Relaxed structures: Pm-3m CsCl(110) on P3121 BaZnO2(10-10)

5 cells of CsCl(110) on 3 of BaZnO2(10-10), with [1-10] along [1-210]; the film is strained by +1.3% and −1.8% in the plane and +0.1% along its normal. The learned potential PET-MAD placed the film on the substrate, for up to three pairs of terminations. DFT then relaxed up to 6 Å on each side of the interface, with the rest of the substrate held and the rest of the film rigid, and the same atoms of each slab alone.

The interface (36 Ba, 35 Cl, 35 Cs, 72 O and 36 Zn atoms), relaxed in r2SCAN+rVV10:
214
Lattice="5.8628 0 0 0 20.1035 0 0 0 53.76" pbc="T T F"
Ba 0.861 4.152 7.409
O 4.23 4.737 7.448
Ba 0.861 10.853 7.409
O 4.23 11.438 7.448
Ba 0.861 17.555 7.409
O 4.23 18.139 7.448
O 5.412 1.936 8.108
O 5.412 8.637 8.108
O 5.412 15.338 8.108
Zn 1.092 1.004 8.378
Zn 1.092 7.705 8.378
Zn 1.092 14.407 8.378
Zn 4.059 3.288 8.682
Zn 4.059 9.989 8.682
Zn 4.059 16.691 8.682
O 2.418 2.29 8.866
O 2.418 8.991 8.866
O 2.418 15.692 8.866
Ba 3.96 6.571 9.076
Ba 3.96 13.272 9.076
Ba 3.96 19.973 9.076
O 1.3 6.035 9.187
O 1.3 12.737 9.187
O 1.3 19.438 9.187
O 4.948 4.135 10.323
O 4.948 10.836 10.323
O 4.948 17.537 10.323
Zn 0.445 5.524 10.877
Zn 0.445 12.225 10.877
Zn 0.445 18.927 10.877
Ba 0.842 2.341 11.015
Ba 0.842 9.042 11.015
Ba 0.842 15.743 11.015
O 5.129 0.277 11.569
O 5.129 6.978 11.569
O 5.129 13.679 11.569
O 1.328 4.746 12.422
O 1.328 11.447 12.422
O 1.328 18.148 12.422
Ba 3.945 4.467 12.665
Ba 3.945 11.169 12.665
Ba 3.945 17.87 12.665
Zn 4.147 1.117 13.014
Zn 4.147 7.818 13.014
Zn 4.147 14.519 13.014
O 2.423 1.955 13.055
O 2.423 8.656 13.055
O 2.423 15.358 13.055
O 5.354 2.512 13.841
O 5.354 9.213 13.841
O 5.354 15.914 13.841
Zn 1.215 3.351 13.882
Zn 1.215 10.052 13.882
Zn 1.215 16.753 13.882
Ba 1.014 0 14.231
Ba 1.014 6.701 14.231
Ba 1.014 13.402 14.231
O 4.259 6.423 14.473
O 4.259 13.124 14.473
O 4.259 19.825 14.473
O 2.112 4.189 15.354
O 2.112 10.89 15.354
O 2.112 17.591 15.354
Ba 3.836 2.234 15.986
Zn 3.432 5.584 15.986
Ba 3.836 8.935 15.986
Zn 3.432 12.286 15.986
Ba 3.836 15.636 15.986
Zn 3.432 18.987 15.986
O 2.112 0.278 16.619
O 2.112 6.979 16.619
O 2.112 13.681 16.619
O 4.259 4.746 17.5
O 4.259 11.447 17.5
O 4.259 18.148 17.5
Ba 1.014 4.467 17.742
Ba 1.014 11.169 17.742
Ba 1.014 17.87 17.742
Zn 1.215 1.117 18.091
O 5.354 1.955 18.132
Zn 1.215 7.818 18.091
O 5.354 8.656 18.132
Zn 1.215 14.519 18.091
O 5.354 15.358 18.132
O 2.423 2.512 18.918
O 2.423 9.213 18.918
O 2.423 15.914 18.918
Zn 4.147 3.351 18.959
Zn 4.147 10.052 18.959
Zn 4.147 16.753 18.959
Ba 3.945 0 19.308
Ba 3.945 6.701 19.308
Ba 3.945 13.402 19.308
O 1.328 6.423 19.55
O 1.328 13.124 19.55
O 1.328 19.825 19.55
O 5.044 4.189 20.431
O 5.044 10.89 20.431
O 5.044 17.591 20.431
Ba 0.904 2.234 21.064
Zn 0.501 5.584 21.064
Ba 0.904 8.935 21.064
Zn 0.501 12.286 21.064
Ba 0.904 15.636 21.064
Zn 0.501 18.987 21.064
O 5.053 0.278 21.696
O 5.049 6.973 21.705
O 5.046 13.669 21.703
O 1.301 4.752 22.602
O 1.31 11.43 22.58
O 1.318 18.121 22.579
Ba 3.94 4.43 22.812
Ba 3.942 11.173 22.839
Ba 3.955 17.841 22.835
Zn 4.109 1.097 23.142
Zn 4.084 7.825 23.103
O 2.446 2.012 23.182
O 2.415 8.685 23.184
Zn 4.141 14.496 23.165
O 2.468 15.393 23.205
O 5.382 2.496 23.969
O 5.369 9.185 23.964
O 5.415 15.88 23.978
Zn 1.231 3.361 24.074
Zn 1.216 10.077 24.065
Zn 1.26 16.762 24.082
Ba 0.92 0.042 24.299
Ba 0.868 6.794 24.258
Ba 0.962 13.446 24.332
O 4.203 6.437 24.601
O 4.203 19.818 24.608
O 4.252 13.105 24.651
O 2.277 4.064 25.55
O 2.273 10.754 25.509
O 2.267 17.479 25.574
Zn 3.024 5.742 25.921
Ba 3.854 2.133 26.107
Ba 3.864 8.85 26.103
Zn 3.164 12.353 26.102
Ba 3.887 15.553 26.105
Zn 3.126 19.124 26.084
O 2.009 0.515 26.513
O 1.99 7.166 26.592
O 2.115 13.89 26.558
Cl 4.264 11.358 28.177
Cl 4.353 18.99 28.233
Cs 1.359 17.192 28.558
Cs 1.268 5.263 28.739
Cs 1.329 9.209 28.703
Cs 1.181 1.132 29.012
Cl 4.211 3.202 29.023
Cl 4.375 7.364 28.988
Cs 1.272 13.226 29.039
Cl 4.349 15.262 29.165
Cs 4.265 5.25 31.787
Cl 1.355 7.239 31.796
Cs 4.28 9.212 31.824
Cl 1.353 11.177 31.816
Cs 4.284 17.293 31.801
Cl 1.344 19.241 31.766
Cs 4.243 1.22 31.857
Cl 1.326 3.205 31.875
Cs 4.271 13.244 31.861
Cl 1.362 15.277 31.876
Cs 1.343 1.187 34.707
Cl 4.274 3.197 34.707
Cs 1.343 5.208 34.707
Cl 4.274 7.218 34.707
Cs 1.343 9.228 34.707
Cl 4.274 11.239 34.707
Cs 1.343 13.249 34.707
Cl 4.274 15.259 34.707
Cs 1.343 17.27 34.707
Cl 4.274 19.28 34.707
Cs 4.274 1.187 37.603
Cl 1.343 3.197 37.603
Cs 4.274 5.208 37.603
Cl 1.343 7.218 37.603
Cs 4.274 9.228 37.603
Cl 1.343 11.239 37.603
Cs 4.274 13.249 37.603
Cl 1.343 15.259 37.603
Cs 4.274 17.27 37.603
Cl 1.343 19.28 37.603
Cs 1.343 1.187 40.499
Cl 4.274 3.197 40.499
Cs 1.343 5.208 40.499
Cl 4.274 7.218 40.499
Cs 1.343 9.228 40.499
Cl 4.274 11.239 40.499
Cs 1.343 13.249 40.499
Cl 4.274 15.259 40.499
Cs 1.343 17.27 40.499
Cl 4.274 19.28 40.499
Cs 4.282 1.193 43.412
Cl 1.341 3.196 43.433
Cs 4.282 5.213 43.412
Cl 1.341 7.217 43.433
Cs 4.282 9.234 43.412
Cl 1.341 11.238 43.433
Cs 4.282 13.255 43.412
Cl 1.341 15.258 43.433
Cs 4.282 17.275 43.412
Cl 1.341 19.279 43.433
Cs 1.339 1.188 46.3
Cl 4.265 3.198 46.277
Cs 1.339 5.209 46.3
Cl 4.265 7.219 46.277
Cs 1.339 9.229 46.3
Cl 4.265 11.239 46.277
Cs 1.339 13.25 46.3
Cl 4.265 15.26 46.277
Cs 1.339 17.271 46.3
Cl 4.265 19.281 46.277

The strained slab of Pm-3m CsCl(110) alone (35 Cl and 35 Cs atoms), relaxed in r2SCAN+rVV10:
70
Lattice="5.8628 0 0 0 20.1035 0 0 0 30.72" pbc="T T F"
Cs 1.329 1.194 6.672
Cl 4.26 3.197 6.687
Cs 1.339 5.21 6.664
Cl 4.26 7.223 6.679
Cs 1.343 9.237 6.659
Cl 4.261 11.239 6.682
Cs 1.33 13.252 6.679
Cl 4.259 15.262 6.674
Cs 1.345 17.278 6.66
Cl 4.258 19.279 6.678
Cs 4.272 1.186 9.543
Cl 1.339 3.2 9.535
Cs 4.274 5.21 9.541
Cl 1.337 7.22 9.529
Cs 4.274 9.22 9.547
Cl 1.339 11.237 9.539
Cs 4.276 13.249 9.541
Cl 1.337 15.261 9.528
Cs 4.276 17.269 9.545
Cl 1.337 19.277 9.537
Cs 1.346 1.185 12.469
Cl 4.277 3.195 12.469
Cs 1.346 5.205 12.469
Cl 4.277 7.216 12.469
Cs 1.346 9.226 12.469
Cl 4.277 11.236 12.469
Cs 1.346 13.247 12.469
Cl 4.277 15.257 12.469
Cs 1.346 17.267 12.469
Cl 4.277 19.278 12.469
Cs 4.277 1.185 15.365
Cl 1.346 3.195 15.365
Cs 4.277 5.205 15.365
Cl 1.346 7.216 15.365
Cs 4.277 9.226 15.365
Cl 1.346 11.236 15.365
Cs 4.277 13.247 15.365
Cl 1.346 15.257 15.365
Cs 4.277 17.267 15.365
Cl 1.346 19.278 15.365
Cs 1.346 1.185 18.261
Cl 4.277 3.195 18.261
Cs 1.346 5.205 18.261
Cl 4.277 7.216 18.261
Cs 1.346 9.226 18.261
Cl 4.277 11.236 18.261
Cs 1.346 13.247 18.261
Cl 4.277 15.257 18.261
Cs 1.346 17.267 18.261
Cl 4.277 19.278 18.261
Cs 4.285 1.19 21.174
Cl 1.345 3.194 21.195
Cs 4.285 5.211 21.174
Cl 1.345 7.215 21.195
Cs 4.285 9.232 21.174
Cl 1.345 11.235 21.195
Cs 4.285 13.252 21.174
Cl 1.345 15.256 21.195
Cs 4.285 17.273 21.174
Cl 1.345 19.277 21.195
Cl 4.268 3.196 24.039
Cl 4.268 7.216 24.039
Cl 4.268 11.237 24.039
Cl 4.268 15.258 24.039
Cl 4.268 19.278 24.039
Cs 1.342 1.186 24.062
Cs 1.342 5.207 24.062
Cs 1.342 9.227 24.062
Cs 1.342 13.248 24.062
Cs 1.342 17.269 24.062

The interface (36 Ba, 35 Cl, 35 Cs, 72 O and 36 Zn atoms), relaxed in r2SCAN+rVV10:
214
Lattice="5.8628 0 0 0 20.1035 0 0 0 53.76" pbc="T T F"
Ba 0.974 6.277 7.131
Ba 0.974 12.978 7.131
Ba 0.974 19.68 7.131
O 4.53 0.009 7.614
O 4.53 6.71 7.614
O 4.53 13.411 7.614
O 2.1 4.282 8.115
O 2.1 10.984 8.115
O 2.1 17.685 8.115
Zn 3.482 5.579 8.715
Zn 3.482 12.28 8.715
Zn 3.482 18.981 8.715
Ba 3.741 2.219 8.757
Ba 3.741 8.92 8.757
Ba 3.741 15.621 8.757
O 2.033 0.324 9.333
O 2.033 7.025 9.333
O 2.033 13.727 9.333
O 4.239 4.763 10.297
O 4.239 11.465 10.297
O 4.239 18.166 10.297
Ba 1.034 4.463 10.514
Ba 1.034 11.164 10.514
Ba 1.034 17.865 10.514
Zn 1.183 1.115 10.854
O 5.344 1.979 10.878
Zn 1.183 7.816 10.854
O 5.344 8.681 10.878
Zn 1.183 14.517 10.854
O 5.344 15.382 10.878
O 2.438 2.486 11.651
Zn 4.152 3.363 11.713
O 2.438 9.187 11.651
Zn 4.152 10.064 11.713
O 2.438 15.888 11.651
Zn 4.152 16.765 11.713
Ba 3.942 0.011 12.074
Ba 3.942 6.713 12.074
Ba 3.942 13.414 12.074
O 1.313 6.441 12.323
O 1.313 13.142 12.323
O 1.313 19.843 12.323
O 5.044 4.189 13.196
O 5.044 10.89 13.196
O 5.044 17.591 13.196
Ba 0.904 2.234 13.829
Zn 0.501 5.584 13.829
Ba 0.904 8.935 13.829
Zn 0.501 12.286 13.829
Ba 0.904 15.636 13.829
Zn 0.501 18.987 13.829
O 5.044 0.278 14.461
O 5.044 6.979 14.461
O 5.044 13.681 14.461
O 1.328 4.746 15.342
O 1.328 11.447 15.342
O 1.328 18.148 15.342
Ba 3.945 4.467 15.584
Ba 3.945 11.169 15.584
Ba 3.945 17.87 15.584
Zn 4.147 1.117 15.934
Zn 4.147 7.818 15.934
Zn 4.147 14.519 15.934
O 2.423 1.955 15.974
O 2.423 8.656 15.974
O 2.423 15.358 15.974
O 5.354 2.512 16.76
Zn 1.215 3.351 16.801
O 5.354 9.213 16.76
Zn 1.215 10.052 16.801
O 5.354 15.914 16.76
Zn 1.215 16.753 16.801
Ba 1.014 0 17.15
Ba 1.014 6.701 17.15
Ba 1.014 13.402 17.15
O 4.259 6.423 17.393
O 4.259 13.124 17.393
O 4.259 19.825 17.393
O 2.112 4.189 18.274
O 2.112 10.89 18.274
O 2.112 17.591 18.274
Ba 3.836 2.234 18.906
Zn 3.432 5.584 18.906
Ba 3.836 8.935 18.906
Zn 3.432 12.286 18.906
Ba 3.836 15.636 18.906
Zn 3.432 18.987 18.906
O 2.112 0.278 19.538
O 2.112 6.979 19.538
O 2.112 13.681 19.538
O 4.259 4.746 20.419
O 4.259 11.447 20.419
O 4.259 18.148 20.419
Ba 1.014 4.467 20.662
Ba 1.014 11.169 20.662
Ba 1.014 17.87 20.662
Zn 1.215 1.117 21.011
Zn 1.215 7.818 21.011
Zn 1.215 14.519 21.011
O 5.354 1.955 21.051
O 5.354 8.656 21.051
O 5.354 15.358 21.051
O 2.444 15.922 21.746
O 2.44 2.494 21.794
O 2.449 9.203 21.794
Zn 4.148 3.359 21.884
Zn 4.162 10.056 21.891
Zn 4.155 16.765 21.891
Ba 3.96 6.703 22.228
Ba 3.956 13.388 22.21
Ba 3.945 20.088 22.248
O 1.295 6.432 22.502
O 1.322 13.15 22.452
O 1.262 19.82 22.532
O 5.064 10.931 23.336
O 5.005 4.221 23.367
O 4.947 17.615 23.417
Ba 0.934 15.653 23.825
Ba 0.897 2.208 23.895
Ba 0.976 8.931 23.955
Zn 0.583 12.329 24.01
Zn 0.537 5.604 24.068
Zn 0.513 18.972 24.116
O 5.05 13.666 24.635
O 4.965 0.187 24.73
O 4.982 6.924 24.695
O 1.481 11.431 25.375
O 1.37 4.693 25.493
O 1.316 17.957 25.515
Ba 3.886 4.654 25.682
Ba 3.988 11.375 25.673
O 2.618 15.486 25.73
O 2.568 2.105 25.774
Ba 3.849 18.055 25.783
Zn 4.289 1.462 25.912
Zn 4.349 8.168 25.931
O 2.67 8.929 25.875
Zn 4.338 14.856 25.867
Zn 1.302 3.171 26.745
Zn 1.273 16.353 26.725
O 5.458 9.46 26.767
Zn 1.383 10.04 26.757
O 5.332 2.741 26.855
O 5.331 15.977 27.031
Cl 2.275 11.259 28.747
Cl 2.35 3.511 28.929
Cs 5.48 13.62 28.922
Cs 5.443 5.473 29.112
Cl 2.338 15.666 29.126
Cl 2.53 19.48 29.151
Cs 5.402 1.336 29.278
Cl 2.418 7.357 29.385
Cs 5.338 17.558 29.432
Cs 5.167 9.344 29.491
Cs 2.438 1.404 32.05
Cs 2.417 13.481 32.009
Cl 5.356 3.416 32.053
Cs 2.431 5.391 32.111
Cs 2.354 9.417 32.126
Cl 5.328 11.535 32.088
Cl 5.342 15.442 32.1
Cs 2.42 17.507 32.12
Cl 5.344 7.363 32.233
Cl 5.37 19.513 32.242
Cs 5.346 1.392 35.004
Cl 2.414 3.402 35.004
Cs 5.346 5.413 35.004
Cl 2.414 7.423 35.004
Cs 5.346 9.434 35.004
Cl 2.414 11.444 35.004
Cs 5.346 13.454 35.004
Cl 2.414 15.465 35.004
Cs 5.346 17.475 35.004
Cl 2.414 19.485 35.004
Cs 2.414 1.392 37.9
Cl 5.346 3.402 37.9
Cs 2.414 5.413 37.9
Cl 5.346 7.423 37.9
Cs 2.414 9.434 37.9
Cl 5.346 11.444 37.9
Cs 2.414 13.454 37.9
Cl 5.346 15.465 37.9
Cs 2.414 17.475 37.9
Cl 5.346 19.485 37.9
Cs 5.346 1.392 40.797
Cl 2.414 3.402 40.797
Cs 5.346 5.413 40.797
Cl 2.414 7.423 40.797
Cs 5.346 9.434 40.797
Cl 2.414 11.444 40.797
Cs 5.346 13.454 40.797
Cl 2.414 15.465 40.797
Cs 5.346 17.475 40.797
Cl 2.414 19.485 40.797
Cs 2.422 1.398 43.709
Cl 5.345 3.401 43.731
Cs 2.422 5.418 43.709
Cl 5.345 7.422 43.731
Cs 2.422 9.439 43.709
Cl 5.345 11.443 43.731
Cs 2.422 13.46 43.709
Cl 5.345 15.463 43.731
Cs 2.422 17.48 43.709
Cl 5.345 19.484 43.731
Cs 5.342 1.393 46.597
Cl 2.405 3.403 46.575
Cs 5.342 5.414 46.597
Cl 2.405 7.424 46.575
Cs 5.342 9.435 46.597
Cl 2.405 11.444 46.575
Cs 5.342 13.455 46.597
Cl 2.405 15.465 46.575
Cs 5.342 17.476 46.597
Cl 2.405 19.486 46.575

The interface (36 Ba, 35 Cl, 35 Cs, 72 O and 36 Zn atoms), relaxed in r2SCAN+rVV10:
214
Lattice="5.8628 0 0 0 20.1035 0 0 0 53.76" pbc="T T F"
O 5.218 1.656 7
O 5.218 8.357 7
O 5.218 15.059 7
Zn 1.134 1.402 7.275
Zn 1.134 8.104 7.275
Zn 1.134 14.805 7.275
Zn 4.291 2.989 7.931
Zn 4.291 9.69 7.931
Zn 4.291 16.391 7.931
O 2.515 2.436 7.978
O 2.515 9.137 7.978
O 2.515 15.838 7.978
Ba 3.896 6.457 8.098
Ba 3.896 13.158 8.098
Ba 3.896 19.859 8.098
O 1.398 6.549 8.49
O 1.398 13.25 8.49
O 1.398 19.951 8.49
O 4.978 4.204 9.189
O 4.978 10.905 9.189
O 4.978 17.606 9.189
Zn 0.502 5.571 9.829
Zn 0.502 12.272 9.829
Zn 0.502 18.973 9.829
Ba 0.913 2.254 10.036
Ba 0.913 8.955 10.036
Ba 0.913 15.656 10.036
O 4.96 0.233 10.519
O 4.96 6.934 10.519
O 4.96 13.635 10.519
O 1.249 4.733 11.415
O 1.249 11.434 11.415
O 1.249 18.135 11.415
Ba 3.94 4.493 11.642
Ba 3.94 11.194 11.642
Ba 3.94 17.895 11.642
Zn 4.146 1.11 12.014
Zn 4.146 7.811 12.014
Zn 4.146 14.512 12.014
O 2.423 1.955 12.078
O 2.423 8.656 12.078
O 2.423 15.358 12.078
O 5.354 2.512 12.864
Zn 1.215 3.351 12.905
O 5.354 9.213 12.864
Zn 1.215 10.052 12.905
O 5.354 15.914 12.864
Zn 1.215 16.753 12.905
Ba 1.014 0 13.254
Ba 1.014 6.701 13.254
Ba 1.014 13.402 13.254
O 4.259 6.423 13.496
O 4.259 13.124 13.496
O 4.259 19.825 13.496
O 2.112 4.189 14.377
O 2.112 10.89 14.377
O 2.112 17.591 14.377
Ba 3.836 2.234 15.009
Zn 3.432 5.584 15.009
Ba 3.836 8.935 15.009
Zn 3.432 12.286 15.009
Ba 3.836 15.636 15.009
Zn 3.432 18.987 15.009
O 2.112 0.278 15.642
O 2.112 6.979 15.642
O 2.112 13.681 15.642
O 4.259 4.746 16.523
O 4.259 11.447 16.523
O 4.259 18.148 16.523
Ba 1.014 4.467 16.765
Ba 1.014 11.169 16.765
Ba 1.014 17.87 16.765
Zn 1.215 1.117 17.114
Zn 1.215 7.818 17.114
Zn 1.215 14.519 17.114
O 5.354 1.955 17.155
O 5.354 8.656 17.155
O 5.354 15.358 17.155
O 2.423 2.512 17.941
O 2.423 9.213 17.941
O 2.423 15.914 17.941
Zn 4.147 3.351 17.982
Zn 4.147 10.052 17.982
Zn 4.147 16.753 17.982
Ba 3.945 0 18.331
Ba 3.945 6.701 18.331
Ba 3.945 13.402 18.331
O 1.328 6.423 18.573
O 1.328 13.124 18.573
O 1.328 19.825 18.573
O 5.044 4.189 19.454
O 5.044 10.89 19.454
O 5.044 17.591 19.454
Ba 0.904 2.234 20.087
Zn 0.501 5.584 20.087
Ba 0.904 8.935 20.087
Zn 0.501 12.286 20.087
Ba 0.904 15.636 20.087
Zn 0.501 18.987 20.087
O 5.044 0.278 20.719
O 5.044 6.979 20.719
O 5.044 13.681 20.719
O 1.319 4.718 21.584
O 1.32 11.401 21.568
O 1.325 18.124 21.575
Ba 3.94 11.144 21.841
Ba 3.951 4.457 21.862
Ba 3.949 17.854 21.851
Zn 4.184 1.087 22.231
Zn 4.167 7.789 22.228
Zn 4.158 14.489 22.211
O 2.466 1.96 22.267
O 2.443 8.669 22.305
O 2.449 15.372 22.253
O 5.336 15.899 23.042
Zn 1.182 16.746 23.032
O 5.356 2.484 23.055
Zn 1.195 3.351 23.053
O 5.322 9.202 23.054
Zn 1.165 10.057 23.065
Ba 1.085 0.016 23.368
Ba 1.061 6.697 23.434
Ba 1.043 13.398 23.359
O 4.29 13.074 23.63
O 4.303 6.379 23.651
O 4.344 19.769 23.676
O 2.073 4.184 24.523
O 2.072 17.592 24.491
O 1.976 10.925 24.56
Ba 3.665 9.012 25.142
Ba 3.702 15.656 25.132
Ba 3.726 2.277 25.159
Zn 3.506 5.618 25.247
Zn 3.44 12.316 25.202
Zn 3.483 18.989 25.224
O 2.141 13.722 25.712
O 2.163 0.242 25.798
O 2.174 6.944 25.836
O 4.317 4.457 26.532
O 4.255 11.211 26.53
O 4.19 17.88 26.63
Ba 0.817 18.333 26.596
Ba 0.913 4.826 26.758
Ba 0.818 11.778 26.761
Cs 3.663 0.028 28.905
Cl 0.809 2.197 28.955
Cs 3.668 8.023 29.109
Cl 0.738 14.044 29.224
Cs 3.725 12.083 29.332
Cs 3.774 16.16 29.258
Cs 3.786 4.071 29.409
Cl 0.84 10.03 29.362
Cl 0.79 6.126 29.555
Cl 0.871 18.106 29.597
Cs 0.806 0.074 32.208
Cl 3.744 2.015 32.159
Cs 0.822 4.036 32.242
Cl 3.737 6.084 32.219
Cl 3.74 10.072 32.172
Cs 0.807 12.093 32.209
Cl 3.738 14.107 32.206
Cl 3.755 18.133 32.165
Cs 0.799 8.104 32.275
Cs 0.816 16.071 32.269
Cs 3.743 0.031 35.106
Cl 0.811 2.041 35.106
Cs 3.743 4.052 35.106
Cl 0.811 6.062 35.106
Cs 3.743 8.072 35.106
Cl 0.811 10.083 35.106
Cs 3.743 12.093 35.106
Cl 0.811 14.103 35.106
Cs 3.743 16.114 35.106
Cl 0.811 18.124 35.106
Cs 0.811 0.031 38.002
Cl 3.743 2.041 38.002
Cs 0.811 4.052 38.002
Cl 3.743 6.062 38.002
Cs 0.811 8.072 38.002
Cl 3.743 10.083 38.002
Cs 0.811 12.093 38.002
Cl 3.743 14.103 38.002
Cs 0.811 16.114 38.002
Cl 3.743 18.124 38.002
Cs 3.743 0.031 40.899
Cl 0.811 2.041 40.899
Cs 3.743 4.052 40.899
Cl 0.811 6.062 40.899
Cs 3.743 8.072 40.899
Cl 0.811 10.083 40.899
Cs 3.743 12.093 40.899
Cl 0.811 14.103 40.899
Cs 3.743 16.114 40.899
Cl 0.811 18.124 40.899
Cs 0.82 0.036 43.811
Cl 3.742 2.04 43.833
Cs 0.82 4.057 43.811
Cl 3.742 6.061 43.833
Cs 0.82 8.078 43.811
Cl 3.742 10.082 43.833
Cs 0.82 12.099 43.811
Cl 3.742 14.102 43.833
Cs 0.82 16.119 43.811
Cl 3.742 18.123 43.833
Cs 3.739 0.032 46.699
Cl 0.802 2.042 46.677
Cs 3.739 4.053 46.699
Cl 0.802 6.063 46.677
Cs 3.739 8.073 46.699
Cl 0.802 10.083 46.677
Cs 3.739 12.094 46.699
Cl 0.802 14.104 46.677
Cs 3.739 16.115 46.699
Cl 0.802 18.125 46.677
